Relaxed structures: Fm-3m Al(100) on Pnnm CrB4(101)

4 cells of Al(100) on 1 of CrB4(101), with [01-1] along [010]; the film is strained by −2.2% and −3.1% in the plane and +3.1% along its normal. The learned potential PET-MAD placed the film on the substrate, for up to three pairs of terminations. DFT then relaxed up to 6 Å on each side of the interface, with the rest of the substrate held and the rest of the film rigid, and the same atoms of each slab alone.

The interface (Al24B40Cr10), relaxed in r2SCAN+rVV10:
74
Lattice="5.4516 0 0 0 5.4993 0 0 0 35.84" pbc="T T F"
B 4.511 2.125 6.672
B 3.671 4.875 6.675
B 0.681 2.382 6.839
B 2.052 5.134 6.841
Cr 2.732 3.079 7.15
Cr 0 0.33 7.152
B 3.453 0.982 7.355
B 4.728 3.733 7.354
B 1.755 1.247 7.52
B 0.976 3.998 7.521
B 4.465 0.709 8.922
B 3.715 3.457 8.921
B 0.707 1 9.091
B 2.022 3.751 9.093
Cr 2.728 1.657 9.505
Cr 5.451 4.406 9.506
B 4.739 2.298 9.887
B 3.438 5.049 9.886
B 0.983 2.567 10.036
B 1.743 5.315 10.036
B 3.708 2.036 11.357
B 4.47 4.786 11.357
B 2.009 2.287 11.508
B 0.717 5.036 11.508
Cr 2.726 0.194 11.905
Cr 0 2.944 11.905
B 4.734 0.851 12.303
B 3.443 3.601 12.303
B 0.982 1.102 12.454
B 1.744 3.852 12.454
B 3.71 0.563 13.788
B 4.468 3.313 13.788
B 2.009 0.817 13.937
B 0.717 3.566 13.937
Cr 0.001 1.47 14.33
Cr 2.725 4.22 14.331
B 3.439 2.127 14.728
B 4.739 4.877 14.728
B 1.74 2.391 14.888
B 0.986 5.14 14.888
B 4.467 1.84 16.235
B 3.711 4.59 16.235
B 0.72 2.095 16.377
B 2.006 4.845 16.377
Cr 5.451 0.027 16.735
Cr 2.727 2.776 16.735
B 3.428 0.668 17.098
B 4.75 3.418 17.098
B 1.773 0.959 17.286
B 0.953 3.708 17.287
Al 4.095 2.441 19.082
Al 1.402 2.458 19.095
Al 1.33 5.207 19.094
Al 4.088 5.191 19.082
Al 0.005 1.081 21.111
Al 2.729 1.079 21.1
Al 0.003 3.828 21.1
Al 2.727 3.831 21.11
Al 1.355 2.422 23.187
Al 4.09 2.426 23.174
Al 1.377 5.172 23.187
Al 4.093 5.176 23.174
Al 0.003 1.059 25.244
Al 2.729 1.059 25.244
Al 0.003 3.809 25.244
Al 2.729 3.809 25.244
Al 1.364 2.433 27.305
Al 4.09 2.433 27.305
Al 1.364 5.183 27.305
Al 4.09 5.183 27.305
Al 0.002 1.057 29.375
Al 2.727 1.057 29.375
Al 0.002 3.806 29.375
Al 2.727 3.806 29.375

The strained slab of Fm-3m Al(100) alone (Al24), relaxed in r2SCAN+rVV10:
24
Lattice="5.4516 0 0 0 5.4993 0 0 0 24" pbc="T T F"
Al 1.369 2.44 6.862
Al 4.094 2.44 6.862
Al 1.369 5.19 6.862
Al 4.094 5.19 6.862
Al 0.006 1.065 8.902
Al 2.732 1.065 8.902
Al 0.006 3.815 8.902
Al 2.732 3.815 8.902
Al 1.369 2.44 10.967
Al 4.095 2.44 10.967
Al 1.369 5.19 10.967
Al 4.095 5.19 10.967
Al 0.007 1.065 13.025
Al 2.733 1.065 13.025
Al 0.007 3.815 13.025
Al 2.733 3.815 13.025
Al 1.367 2.439 15.087
Al 4.093 2.439 15.087
Al 1.367 5.189 15.087
Al 4.093 5.189 15.087
Al 0.005 1.063 17.156
Al 2.731 1.063 17.156
Al 0.005 3.812 17.156
Al 2.731 3.812 17.156
